Relaxed structures from a DFT study of these cases:
- tricarbonyl(trimethylenemethane)ruthenium adsorbed on a full inhibitor layer of 3-hexyne (bound by hexyne + H* → C6H11*; 2.7 per nm²) on amorphous TiO2 with 4.1 OH per nm²
- the reaction O-H* + Ru(tmm)(CO)3 → O-Ru(CO)3(tmm·H)* (Ru(tmm)(CO)3 = tricarbonyl(trimethylenemethane)ruthenium) at a full inhibitor layer of 3-hexyne (bound by hexyne + H* → C6H11*; 2.7 per nm²) on amorphous TiO2 with 4.1 OH per nm²
- the reaction Ru(tmm)(CO)3 → Ru(tmm)(CO)2* + CO (Ru(tmm)(CO)3 = tricarbonyl(trimethylenemethane)ruthenium) at a full inhibitor layer of 3-hexyne (bound by hexyne + H* → C6H11*; 2.7 per nm²) on amorphous TiO2 with 4.1 OH per nm²
- tricarbonyl(trimethylenemethane)ruthenium adsorbed on a full inhibitor layer of 3-hexyne (bound by hexyne + H* → C6H11*; 2.7 per nm²), less one molecule per cell, on amorphous TiO2 with 4.1 OH per nm²
- the reaction O-H* + Ru(tmm)(CO)3 → O-Ru(CO)3(tmm·H)* (Ru(tmm)(CO)3 = tricarbonyl(trimethylenemethane)ruthenium) at a full inhibitor layer of 3-hexyne (bound by hexyne + H* → C6H11*; 2.7 per nm²), less one molecule per cell, on amorphous TiO2 with 4.1 OH per nm²
- the reaction Ru(tmm)(CO)3 → Ru(tmm)(CO)2* + CO (Ru(tmm)(CO)3 = tricarbonyl(trimethylenemethane)ruthenium) at a full inhibitor layer of 3-hexyne (bound by hexyne + H* → C6H11*; 2.7 per nm²), less one molecule per cell, on amorphous TiO2 with 4.1 OH per nm²

They can include metastable forms and reference structures, such as a clean host or a free molecule. Learned potentials proposed many of the starting structures, and made any amorphous part.

A slab (C25H42O78RuTi36), relaxed in r2SCAN+rVV10 with the first 47 atoms held:
182
Lattice="13 0 0 -6.5 11.2583 0 0 0 32.5" pbc="T T F"
O 7.145 3.862 6
O -3.152 5.491 6.403
O 4.19 3.112 6.476
O 3.922 0.177 6.751
Ti 8.773 4.061 6.781
O -2.293 8.465 6.923
O 9.6 2.466 7.042
Ti 5.65 3.967 7.07
Ti -2.344 6.75 7.476
Ti 3.905 1.723 7.724
O 5.365 5.664 7.66
Ti -2.189 10.043 7.885
O -0.652 6.258 7.987
Ti 9.406 1.253 8.396
O 8.118 4.448 8.43
O 4.618 8.38 8.356
O 4.009 11.092 8.418
O 5.609 2.754 8.466
O 7.615 0.843 8.588
O 2.293 1.978 8.579
O -0.467 9.516 8.633
O -3.709 9.711 8.83
Ti 5.281 6.845 9.042
O 4.681 0.531 9.054
O -3.212 6.684 9.059
O 7.301 7.459 9.077
O 1.489 4.777 9.332
O 6.505 10.214 9.358
Ti 4.756 9.804 9.48
Ti 6.247 1.338 9.596
Ti 8.244 5.801 9.605
Ti 0.101 5.889 9.558
Ti -5.105 9.102 9.731
O 9.809 2.031 9.945
O 3.756 6.204 9.909
Ti 1.299 1.832 10.098
Ti 0.307 9.35 10.187
O 2.165 9.78 10.227
O -0.526 1.768 10.281
O 6.402 5.481 10.282
O 0.693 7.411 10.531
Ti 2.87 4.807 10.566
O -1.097 5.112 10.661
O 4.293 3.589 10.766
O 5.373 8.192 10.752
O -0.17 11.157 10.923
O 1.778 0.325 10.963
O 6.781 2.579 11.067
Ti 10.99 1.418 11.194
O 8.903 5.045 11.159
O 1.805 3.084 11.338
O -1.383 8.986 11.278
O 4.385 10.724 11.268
Ti 5.802 4.265 11.446
O -4.389 8.752 11.429
Ti -2.451 4.949 11.837
Ti 2.666 10.144 11.961
O 10.702 3.048 12.144
O 1.961 5.515 12.105
O 8.764 0.732 12.158
Ti 1.527 7.303 12.29
Ti -2.842 8.568 12.33
O 4.683 5.61 12.356
Ti 5.083 7.528 12.38
O 3.133 8.145 12.352
O 0.938 9.359 12.44
O -2.419 6.761 12.532
Ti -0.756 10.418 12.617
Ti 2.139 0.069 12.733
Ti 7.446 1.856 12.674
O -2.708 10.592 12.743
O 6.801 6.989 13.008
O 11.923 1.176 13.091
Ti 1.867 3.398 13.207
O 6.306 3.895 13.317
O 6.235 0.755 13.447
O 5.466 8.973 13.528
O 2.172 1.642 13.566
O -5.578 10.339 13.662
O -2.208 4.739 13.782
Ti -1.47 2.987 13.875
O 0.544 6.924 13.872
O 0.256 3.643 13.959
H 0.293 5.995 14
O -1.15 9.15 13.962
O 3.48 10.504 14.012
Ti 5.427 10.825 13.986
O 8.355 2.628 14.119
O -3.772 8.163 14.06
Ti 7.312 8.342 14.066
O 3.238 4.017 14.234
Ti 4.746 4.981 14.179
Ti -2.896 6.432 14.435
O 4.282 6.713 14.629
H 7.095 0.39 14.891
Ti 7.463 4.196 15.04
O 8.561 5.599 15.011
Ti -0.363 8.278 15.314
O 10.724 2.414 15.367
H -3.147 10.069 15.396
O 7.839 0.357 15.523
O -1.569 6.809 15.525
O 1.39 8.876 15.525
O 5.878 4.801 15.642
Ti 2.71 10.07 15.637
O 12.315 0.007 15.666
H 1.134 1.677 15.662
O 6.745 7.981 15.735
Ti 9.005 1.888 15.798
H 3.683 1.187 15.898
Ti 4.988 7.53 16.111
H 5.19 0.331 16.233
O 4.043 9.044 16.339
C 4.15 0.44 16.544
O 8.086 3.206 16.532
C -3.081 10.359 16.451
C 0.84 1.58 16.708
C -0.088 0.402 16.818
H -0.627 3.203 16.772
O -1.078 9.102 16.772
H -4.104 10.442 16.823
O 9.706 0.346 16.873
H 1.049 3.7 17.033
H 10.613 0.356 17.223
C 0.314 2.918 17.237
C -2.375 9.251 17.172
H 1.751 1.332 17.259
H 2.258 7.392 17.257
H 8.195 6.509 17.525
H 4.154 0.821 17.568
O 4.639 6.58 17.61
H 3.379 3.363 17.785
H 5.086 3.805 17.794
H 0.265 5.994 17.847
H 5.543 10.105 17.923
C 2.314 6.568 17.964
H -4.935 8.965 18.018
C 6.185 10.981 17.958
C -2.87 8.405 18.086
H 6.832 1.57 18.167
C 3.533 6.079 18.235
H 0.148 2.888 18.314
H 0.09 11.01 18.316
C 4.209 3.667 18.428
H -2.178 7.653 18.46
C 1.026 6.181 18.616
C 8.203 6.883 18.55
C -4.271 8.32 18.596
C 6.76 0.701 18.811
H 7.184 6.823 18.937
O 10.279 2.555 19.036
H 0.361 8.212 19.004
H 4.413 2.858 19.13
H 8.834 6.217 19.145
C 3.865 4.96 19.172
H 1.128 5.243 19.166
H -5.073 11.053 19.175
C 0.361 0.053 19.257
H 0.337 1.131 19.44
O 3.215 9.355 19.369
C 9.562 1.834 19.568
C 0.512 7.279 19.554
H -4.311 8.674 19.636
H 4.718 5.27 19.784
C 2.702 10.296 19.773
H 3.027 4.792 19.85
H -0.441 6.997 20.006
C 6.292 0.88 20.15
H 6.775 2.996 20.164
H 6.229 9.499 20.268
Ru 8.343 0.627 20.399
H 1.231 7.47 20.353
C 6.258 10.576 20.446
H -0.313 10.007 20.532
H 5.236 10.909 20.635
C 6.698 2.103 20.773
C -0.131 10.977 20.979
H -6.16 10.755 21.351
H 6.472 2.256 21.822
H -0.36 11.071 22.033
C 9.126 0.653 22.146
O 9.574 0.666 23.2

A slab (C25H42O78RuTi36), relaxed in r2SCAN+rVV10 with the first 47 atoms held:
182
Lattice="13 0 0 -6.5 11.2583 0 0 0 32.5" pbc="T T F"
O 7.145 3.862 6
O -3.152 5.491 6.403
O 4.19 3.112 6.476
O 3.922 0.177 6.751
Ti 8.773 4.061 6.781
O -2.293 8.465 6.923
O 9.6 2.466 7.042
Ti 5.65 3.967 7.07
Ti -2.344 6.75 7.476
Ti 3.905 1.723 7.724
O 5.365 5.664 7.66
Ti -2.189 10.043 7.885
O -0.652 6.258 7.987
Ti 9.406 1.253 8.396
O 8.118 4.448 8.43
O 4.618 8.38 8.356
O 4.009 11.092 8.418
O 5.609 2.754 8.466
O 7.615 0.843 8.588
O 2.293 1.978 8.579
O -0.467 9.516 8.633
O -3.709 9.711 8.83
Ti 5.281 6.845 9.042
O 4.681 0.531 9.054
O -3.212 6.684 9.059
O 7.301 7.459 9.077
O 1.489 4.777 9.332
O 6.505 10.214 9.358
Ti 4.756 9.804 9.48
Ti 6.247 1.338 9.596
Ti 8.244 5.801 9.605
Ti 0.101 5.889 9.558
Ti -5.105 9.102 9.731
O 9.809 2.031 9.945
O 3.756 6.204 9.909
Ti 1.299 1.832 10.098
Ti 0.307 9.35 10.187
O 2.165 9.78 10.227
O -0.526 1.768 10.281
O 6.402 5.481 10.282
O 0.693 7.411 10.531
Ti 2.87 4.807 10.566
O -1.097 5.112 10.661
O 4.293 3.589 10.766
O 5.373 8.192 10.752
O -0.17 11.157 10.923
O 1.778 0.325 10.963
O 6.777 2.572 11.067
Ti 10.99 1.416 11.193
O 8.897 5.036 11.156
O 1.807 3.083 11.338
O -1.39 8.989 11.259
O 4.384 10.719 11.273
Ti 5.802 4.267 11.448
O -4.385 8.762 11.427
Ti -2.458 4.951 11.833
Ti 2.665 10.133 11.958
O 10.709 3.05 12.133
O 1.962 5.514 12.105
O 8.766 0.72 12.163
Ti 1.52 7.299 12.296
Ti -2.833 8.573 12.33
O 4.688 5.608 12.376
Ti 5.084 7.526 12.376
O 3.129 8.139 12.367
O 0.935 9.353 12.431
O -2.439 6.761 12.525
Ti -0.754 10.412 12.614
Ti 2.139 0.075 12.732
Ti 7.442 1.843 12.671
O -2.701 10.609 12.738
O 6.803 7.002 13
O 11.923 1.178 13.089
Ti 1.866 3.402 13.204
O 6.333 3.896 13.302
O 6.245 0.737 13.462
O 5.449 8.98 13.515
O 2.149 1.646 13.577
O -5.585 10.34 13.642
O -2.251 4.733 13.782
Ti -1.467 3 13.862
O 0.252 3.675 13.947
O 0.542 6.91 13.878
O -1.174 9.095 13.91
H 0.299 5.979 14.007
Ti 5.419 10.827 13.983
O 8.363 2.608 14.114
O -3.784 8.18 14.059
Ti 7.305 8.358 14.056
O 3.481 10.513 14.061
O 3.242 4.013 14.227
Ti 4.762 4.959 14.2
Ti -2.931 6.44 14.427
O 4.33 6.674 14.709
H 7.096 0.385 14.933
Ti 7.488 4.175 15.028
O 8.517 5.633 15.015
Ti -0.393 8.268 15.305
H -3.086 10.402 15.327
O 10.758 2.399 15.356
O -1.604 6.806 15.515
O 1.341 8.934 15.463
O 7.831 0.369 15.576
H 0.972 1.791 15.661
O 5.876 4.655 15.659
O 6.714 8.031 15.726
Ti 2.693 10.071 15.676
O 5.83 11.234 15.668
Ti 9.037 1.882 15.789
H 3.748 1.429 16.182
Ti 5 7.537 16.185
O 3.962 8.998 16.442
C -3.105 10.553 16.413
H 5.208 0.488 16.489
O 8.187 3.236 16.522
C 4.151 0.583 16.745
C 0.737 1.654 16.716
O -1.183 9.178 16.672
H -4.154 10.621 16.707
C -0.155 0.446 16.832
O 9.717 0.372 16.904
H -0.753 3.243 16.891
C -2.489 9.337 17.031
H 0.92 3.76 17.136
H 10.631 0.374 17.242
H 1.685 1.416 17.206
C 0.205 2.956 17.32
O 0.672 7.023 17.563
H 5.659 3.153 17.692
O 4.924 6.538 17.664
H 4.091 0.817 17.812
C -3.06 8.424 17.83
H 8.022 7.532 17.923
H 5.429 10.171 17.911
H -5.019 9.272 18.009
C 6.047 11.061 17.977
H -2.423 7.595 18.134
H 0.218 10.722 18.078
H 6.908 5.257 18.252
C -4.458 8.399 18.349
H 0.08 2.868 18.399
C 0.893 7.712 18.458
C 5.993 3.36 18.709
C 4.868 5.638 18.674
H 8.216 0.196 18.862
H 6.951 2.859 18.856
C 6.141 4.869 18.924
H 2.876 6.09 19.036
C 0.844 10.82 18.958
C -0.014 0.232 19.338
H 0.836 0.917 19.275
H 5.272 2.921 19.398
C 3.726 5.5 19.362
H 2.787 2.881 19.457
H -1.447 9.541 19.467
H 11.492 1.79 19.633
O 4.328 8.861 19.729
C 3.184 8.83 19.768
H 6.485 5.066 19.945
C -4.509 8.298 19.874
Ru 1.277 8.842 19.942
H 6.832 10.609 19.887
H 1.515 3.968 20.011
C 11.851 0.889 20.134
H 11.007 0.204 20.235
H -3.955 7.423 20.225
H 7.46 8.203 20.225
C 0.26 10.635 20.248
C 2.474 3.523 20.284
H -4.065 9.18 20.342
C -0.782 9.66 20.313
C 3.515 4.615 20.546
H 4.457 4.168 20.869
H 12.184 1.164 21.136
H 2.318 2.902 21.169
C 1.159 7.484 21.28
H -1.181 9.39 21.284
C 1.191 10.6 21.333
H 2.066 11.238 21.288
H 3.167 5.226 21.388
O 1.04 6.697 22.103
H 0.83 10.357 22.325

A slab (C18H36O75Ti36), relaxed in r2SCAN+rVV10 with the first 47 atoms held:
165
Lattice="13 0 0 -6.5 11.2583 0 0 0 30" pbc="T T F"
O 7.145 3.862 6
O -3.152 5.491 6.403
O 4.19 3.112 6.476
O 3.922 0.177 6.751
Ti 8.773 4.061 6.781
O -2.293 8.465 6.923
O 9.6 2.466 7.042
Ti 5.65 3.967 7.07
Ti -2.344 6.75 7.475
Ti 3.905 1.723 7.724
O 5.365 5.664 7.66
Ti -2.189 10.043 7.885
O -0.652 6.258 7.987
Ti 9.406 1.253 8.396
O 8.118 4.448 8.43
O 4.618 8.38 8.356
O 4.009 11.092 8.418
O 5.609 2.754 8.466
O 7.615 0.843 8.588
O 2.293 1.978 8.579
O -0.467 9.516 8.633
O -3.709 9.711 8.83
Ti 5.281 6.845 9.042
O 4.681 0.531 9.054
O -3.212 6.684 9.059
O 7.301 7.459 9.077
O 1.489 4.777 9.332
O 6.505 10.214 9.357
Ti 4.756 9.804 9.48
Ti 6.247 1.338 9.596
Ti 8.244 5.801 9.605
Ti 0.101 5.889 9.558
Ti -5.105 9.102 9.731
O 9.809 2.031 9.945
O 3.756 6.204 9.909
Ti 1.299 1.832 10.098
Ti 0.307 9.35 10.187
O 2.165 9.78 10.227
O -0.526 1.768 10.281
O 6.402 5.481 10.282
O 0.693 7.411 10.531
Ti 2.87 4.807 10.566
O -1.097 5.112 10.661
O 4.293 3.589 10.766
O 5.373 8.192 10.752
O -0.17 11.157 10.923
O 1.778 0.325 10.963
O 6.782 2.579 11.064
Ti 10.99 1.417 11.193
O 8.901 5.044 11.159
O 1.804 3.082 11.341
O -1.382 8.987 11.282
O 4.386 10.723 11.271
Ti 5.802 4.265 11.445
O -4.39 8.746 11.428
Ti -2.453 4.947 11.836
Ti 2.662 10.147 11.96
O 10.7 3.047 12.142
O 1.961 5.512 12.105
O 8.762 0.732 12.159
Ti 1.531 7.304 12.287
Ti -2.844 8.567 12.328
O 4.686 5.612 12.357
Ti 5.085 7.528 12.379
O 3.135 8.145 12.352
O 0.941 9.357 12.439
O -2.421 6.762 12.53
Ti -0.757 10.414 12.62
Ti 2.141 0.077 12.733
Ti 7.441 1.857 12.673
O -2.709 10.592 12.742
O 6.806 6.996 13.002
O 11.92 1.178 13.087
Ti 1.863 3.4 13.21
O 6.305 3.891 13.312
O 6.232 0.757 13.449
O 5.464 8.973 13.535
O 2.17 1.646 13.579
O -5.578 10.34 13.65
O -2.216 4.736 13.78
Ti -1.475 2.985 13.875
O 0.545 6.918 13.867
O 0.251 3.641 13.964
H 0.287 5.99 13.986
O -1.142 9.157 13.97
O 3.481 10.51 14.02
Ti 5.423 10.826 13.981
O 8.353 2.63 14.118
O -3.765 8.171 14.063
Ti 7.319 8.35 14.058
O 3.233 4.024 14.236
Ti 4.744 4.982 14.179
Ti -2.897 6.433 14.432
O 4.284 6.716 14.628
H 7.09 0.393 14.881
Ti 7.466 4.196 15.036
O 8.556 5.605 15.005
Ti -0.353 8.265 15.31
O 10.721 2.411 15.37
H -3.063 10.164 15.445
O 7.835 0.357 15.514
O -1.561 6.795 15.513
O 1.402 8.867 15.514
O 5.875 4.797 15.638
Ti 2.702 10.077 15.643
O 12.324 0.021 15.654
H 1.204 1.639 15.744
O 6.754 7.995 15.73
Ti 8.998 1.887 15.799
H 3.788 1.235 16.132
Ti 4.998 7.549 16.095
O 4.041 9.053 16.347
H 5.267 0.329 16.468
O 8.099 3.217 16.528
C -3.03 10.376 16.52
C 4.216 0.435 16.741
C -0.093 0.37 16.827
C 0.857 1.534 16.773
H -0.582 3.181 16.76
O -1.064 9.06 16.778
O 9.684 0.354 16.9
H -4.064 10.444 16.864
H 10.592 0.35 17.247
H 1.076 3.645 17.156
C -2.356 9.216 17.186
C 0.317 2.871 17.289
H 2.281 7.388 17.262
H 1.734 1.269 17.369
H 8.173 6.482 17.504
O 4.679 6.618 17.612
H 4.18 0.741 17.789
H 5.477 10.061 17.848
H 5.246 3.958 17.929
H 0.313 6.034 17.939
C 6.136 10.92 17.938
H 3.583 3.375 17.983
C 2.361 6.605 18.011
H -4.923 8.938 18.011
C -2.867 8.345 18.066
C 3.591 6.141 18.284
H 0.074 2.82 18.352
H -2.19 7.568 18.413
C 8.185 6.851 18.53
C 4.396 3.782 18.589
C -4.267 8.278 18.583
C 1.087 6.226 18.695
H 7.164 6.803 18.914
H 8.804 6.174 19.124
H 0.431 8.262 19.083
H 1.2 5.292 19.249
H -5.184 10.963 19.25
H 4.682 3.031 19.328
C 3.96 5.08 19.272
C -6.258 11.191 19.283
H 0.177 0.996 19.531
C 0.594 7.333 19.632
H -4.296 8.627 19.625
H 3.119 4.895 19.942
H 4.783 5.463 19.885
H -0.349 7.056 20.109
H 6.154 9.296 20.151
H 1.331 7.526 20.414
C 6.081 10.362 20.377
H 5.021 10.61 20.466
H 6.552 10.536 21.345

A slab (C18H36O75Ti36), relaxed in r2SCAN+rVV10 with the first 47 atoms held:
165
Lattice="13 0 0 -6.5 11.2583 0 0 0 30" pbc="T T F"
O 7.145 3.862 6
O -3.152 5.491 6.403
O 4.19 3.112 6.476
O 3.922 0.177 6.751
Ti 8.773 4.061 6.781
O -2.293 8.465 6.923
O 9.6 2.466 7.042
Ti 5.65 3.967 7.07
Ti -2.344 6.75 7.475
Ti 3.905 1.723 7.724
O 5.365 5.664 7.66
Ti -2.189 10.043 7.885
O -0.652 6.258 7.987
Ti 9.406 1.253 8.396
O 8.118 4.448 8.43
O 4.618 8.38 8.356
O 4.009 11.092 8.418
O 5.609 2.754 8.466
O 7.615 0.843 8.588
O 2.293 1.978 8.579
O -0.467 9.516 8.633
O -3.709 9.711 8.83
Ti 5.281 6.845 9.042
O 4.681 0.531 9.054
O -3.212 6.684 9.059
O 7.301 7.459 9.077
O 1.489 4.777 9.332
O 6.505 10.214 9.357
Ti 4.756 9.804 9.48
Ti 6.247 1.338 9.596
Ti 8.244 5.801 9.605
Ti 0.101 5.889 9.558
Ti -5.105 9.102 9.731
O 9.809 2.031 9.945
O 3.756 6.204 9.909
Ti 1.299 1.832 10.098
Ti 0.307 9.35 10.187
O 2.165 9.78 10.227
O -0.526 1.768 10.281
O 6.402 5.481 10.282
O 0.693 7.411 10.531
Ti 2.87 4.807 10.566
O -1.097 5.112 10.661
O 4.293 3.589 10.766
O 5.373 8.192 10.752
O -0.17 11.157 10.923
O 1.778 0.325 10.963
O 6.791 2.587 11.053
Ti 10.989 1.416 11.195
O 8.899 5.033 11.154
O 1.803 3.089 11.333
O 4.395 10.72 11.275
Ti 5.808 4.26 11.444
O -4.426 8.71 11.419
O -1.346 8.97 11.359
Ti -2.455 4.93 11.829
Ti 2.66 10.158 11.963
O 10.699 3.04 12.148
O 1.961 5.512 12.115
O 8.773 0.733 12.156
Ti 1.535 7.314 12.287
Ti -2.883 8.552 12.294
O 4.694 5.596 12.375
Ti 5.092 7.509 12.367
O 3.142 8.128 12.353
O 0.954 9.349 12.447
O -2.431 6.754 12.509
Ti 2.168 0.093 12.728
Ti 7.453 1.881 12.671
Ti -0.743 10.407 12.677
O -2.705 10.538 12.759
O 6.824 6.98 12.981
O 11.94 1.189 13.088
Ti 1.873 3.428 13.202
O 6.349 3.884 13.306
O 6.237 0.804 13.426
O 5.482 8.958 13.503
O 2.182 1.669 13.552
O -5.563 10.34 13.594
O -2.215 4.733 13.775
Ti -1.458 2.985 13.883
O 0.514 6.941 13.869
Ti 5.441 10.812 13.941
O 0.262 3.66 13.962
H 0.2 6.026 13.954
O -3.736 8.196 14.033
Ti 7.334 8.351 14.012
O 3.517 10.504 14.003
O 8.4 2.623 14.125
O 3.247 4.03 14.242
Ti 4.778 4.96 14.2
O -0.985 9.412 14.229
Ti -2.905 6.43 14.404
O 4.344 6.688 14.68
H 7.122 0.36 14.905
O 8.559 5.611 15.034
Ti 7.504 4.173 15.052
O 10.789 2.405 15.398
Ti -0.251 8.237 15.365
O 1.527 8.809 15.442
O 7.883 0.328 15.515
O -1.577 6.838 15.452
Ti 2.763 10.053 15.639
O 5.87 11.159 15.63
O 5.897 4.712 15.659
O 6.798 8.011 15.688
H -4.025 11.222 15.721
H 0.804 1.918 15.755
Ti 9.051 1.869 15.794
Ti 5.066 7.552 16.126
H 3.162 1.505 16.237
O 4.095 9.046 16.374
C 2.444 0.727 16.5
O 8.159 3.194 16.538
H -3.343 8.958 16.543
C 1.038 1.318 16.636
C -0.018 0.261 16.783
O 9.738 0.353 16.895
O -0.68 8.662 17.088
H 10.651 0.367 17.226
H -3.95 7.509 17.344
H 2.766 0.253 17.429
H 3.072 5.04 17.372
H 0.997 1.987 17.498
C -3.67 8.552 17.501
O 4.949 6.669 17.677
H -4.567 9.098 17.798
H 10.105 4.997 17.931
H 5.39 10.133 17.897
C 6.131 10.926 17.938
H -1.351 4.157 18.011
H 0.076 6.445 18.014
C -1.309 7.986 18.081
C 3.669 4.811 18.254
H 3.222 2.745 18.431
C 4.702 5.626 18.505
H 7.403 6.189 18.458
C -0.841 6.797 18.486
C -2.559 8.668 18.545
H 7.235 4.439 18.579
C -2.116 4.653 18.614
H -2.322 9.723 18.72
H 1.098 4.064 18.811
C 3.217 3.642 19.062
C 7.123 5.374 19.129
H 1.23 0.374 19.179
H 10.445 3.91 19.286
C -6.29 11.25 19.281
C -1.518 5.83 19.399
H -2.886 8.246 19.497
C 1.804 3.849 19.617
C 5.689 5.556 19.629
H -0.367 0.8 19.749
H 7.281 9.214 19.785
H 3.909 3.439 19.882
H 7.825 5.369 19.966
H -2.31 6.32 19.971
H 1.449 2.963 20.148
H -0.799 5.441 20.129
H 5.617 6.49 20.197
C 6.697 10.035 20.207
H 1.78 4.696 20.305
H 5.418 4.746 20.307
H 5.677 9.674 20.351
H -5.889 10.281 21.185

A slab (C25H42O78RuTi36), relaxed in r2SCAN+rVV10 with the first 47 atoms held:
182
Lattice="13 0 0 -6.5 11.2583 0 0 0 32.5" pbc="T T F"
O 7.145 3.862 6
O -3.152 5.491 6.403
O 4.19 3.112 6.476
O 3.922 0.177 6.751
Ti 8.773 4.061 6.781
O -2.293 8.465 6.923
O 9.6 2.466 7.042
Ti 5.65 3.967 7.07
Ti -2.344 6.75 7.476
Ti 3.905 1.723 7.724
O 5.365 5.664 7.66
Ti -2.189 10.043 7.885
O -0.652 6.258 7.987
Ti 9.406 1.253 8.396
O 8.118 4.448 8.43
O 4.618 8.38 8.356
O 4.009 11.092 8.418
O 5.609 2.754 8.466
O 7.615 0.843 8.588
O 2.293 1.978 8.579
O -0.467 9.516 8.633
O -3.709 9.711 8.83
Ti 5.281 6.845 9.042
O 4.681 0.531 9.054
O -3.212 6.684 9.059
O 7.301 7.459 9.077
O 1.489 4.777 9.332
O 6.505 10.214 9.358
Ti 4.756 9.804 9.48
Ti 6.247 1.338 9.596
Ti 8.244 5.801 9.605
Ti 0.101 5.889 9.558
Ti -5.105 9.102 9.731
O 9.809 2.031 9.945
O 3.756 6.204 9.909
Ti 1.299 1.832 10.098
Ti 0.307 9.35 10.187
O 2.165 9.78 10.227
O -0.526 1.768 10.281
O 6.402 5.481 10.282
O 0.693 7.411 10.531
Ti 2.87 4.807 10.566
O -1.097 5.112 10.661
O 4.293 3.589 10.766
O 5.373 8.192 10.752
O -0.17 11.157 10.923
O 1.778 0.325 10.963
O 6.802 2.602 11.038
Ti 10.991 1.414 11.194
O 8.905 5.042 11.156
O 1.801 3.089 11.337
O 4.39 10.722 11.266
Ti 5.805 4.264 11.443
O -4.438 8.711 11.424
O -1.35 8.971 11.368
Ti -2.449 4.93 11.833
Ti 2.663 10.161 11.962
O 10.699 3.038 12.148
O 1.961 5.519 12.112
O 8.767 0.725 12.159
Ti 1.542 7.318 12.284
Ti -2.896 8.542 12.296
O 4.692 5.612 12.365
Ti 5.096 7.522 12.376
O 3.148 8.139 12.358
O 0.952 9.35 12.445
O -2.421 6.752 12.516
Ti 2.169 0.084 12.733
Ti 7.452 1.893 12.656
Ti -0.749 10.407 12.672
O -2.71 10.51 12.784
O 6.824 6.978 13.002
O 11.962 1.184 13.079
Ti 1.88 3.415 13.209
O 6.332 3.895 13.3
O 6.177 0.841 13.367
O 5.505 8.976 13.499
O 2.205 1.659 13.555
O -5.538 10.344 13.642
O -2.18 4.737 13.778
Ti -1.457 2.972 13.878
O 0.527 6.956 13.875
O 0.274 3.637 13.973
H 0.211 6.041 13.963
O -3.734 8.179 14.039
Ti 7.334 8.346 14.033
O 3.551 10.526 14.03
Ti 5.459 10.828 13.974
O 8.393 2.649 14.084
O 3.252 4.036 14.243
Ti 4.78 4.973 14.188
O -0.934 9.451 14.269
Ti -2.882 6.424 14.418
H 7.117 0.377 14.666
O 4.34 6.704 14.668
Ti 7.509 4.163 15.036
O 8.598 5.581 15.058
O 7.861 0.313 15.297
O 10.758 2.37 15.363
Ti -0.211 8.245 15.37
O -1.561 6.855 15.471
O 1.551 8.816 15.5
O 5.91 4.748 15.644
O 6.784 7.986 15.706
Ti 2.784 10.094 15.67
O 5.872 11.203 15.66
H 2.633 0.328 15.802
Ti 9.032 1.801 15.786
H 0.693 2.003 15.807
Ti 5.052 7.53 16.142
H 3.058 1.938 16.376
O 4.115 9.042 16.383
O 8.097 3.127 16.516
H -3.063 9.323 16.465
C 2.457 1.053 16.597
C 0.975 1.425 16.687
C 0.042 0.25 16.794
O 9.525 0.345 16.947
H -3.79 7.834 17.07
O -0.606 8.656 17.122
O 5.622 0.386 17.173
C -3.51 8.853 17.343
H 2.824 0.614 17.525
C 6.652 0.167 17.603
H 0.813 2.078 17.552
H 3.548 4.53 17.618
H -4.424 9.396 17.582
O 4.897 6.643 17.704
H 5.593 9.998 17.864
C 6.326 10.797 17.911
H 10.185 3.03 18.053
H 7.504 6.831 18.09
C -1.284 8.087 18.145
H 11.272 1.617 18.175
H 7.825 5.106 18.204
H 0.034 6.492 18.234
C 4.307 4.496 18.398
H 4.631 2.407 18.5
C 5.084 5.58 18.522
C -2.526 8.842 18.512
C 2.1 9.282 18.52
Ru 1.778 11.192 18.647
C 10.63 2.3 18.73
C -0.86 6.931 18.675
O 2.235 8.165 18.688
C 7.55 5.991 18.783
H -2.259 9.873 18.774
H 8.009 2.883 18.937
H 1.536 0.113 19.073
H 2.25 2.839 19.165
C 4.384 3.23 19.183
C -5.996 11.047 19.224
H -2.224 5.428 19.34
H 11.255 2.858 19.438
H -2.987 8.393 19.394
C 9.605 1.58 19.545
C 6.208 5.795 19.49
H 8.344 6.192 19.506
C 8.271 2.037 19.561
H 7.495 8.975 19.631
H 0.02 0.625 19.754
C -1.507 6.141 19.769
C 3.067 2.895 19.888
H 5.193 3.273 19.917
H 4.419 11.194 19.95
H 0.091 4.686 19.956
C 9.93 0.335 20.136
H 5.978 6.69 20.079
C 6.982 9.808 20.116
C 0.685 10.785 20.092
H 6.262 4.959 20.188
H 5.956 9.483 20.312
H 3.125 1.932 20.403
H 7.65 1.893 20.438
H -2.09 6.792 20.427
H 2.81 3.663 20.619
C -0.479 5.367 20.593
O -0.003 10.534 20.971
H 9.487 0.045 21.082
H 0.236 6.045 21.064
H -5.534 9.998 21.075
H -0.957 4.777 21.378
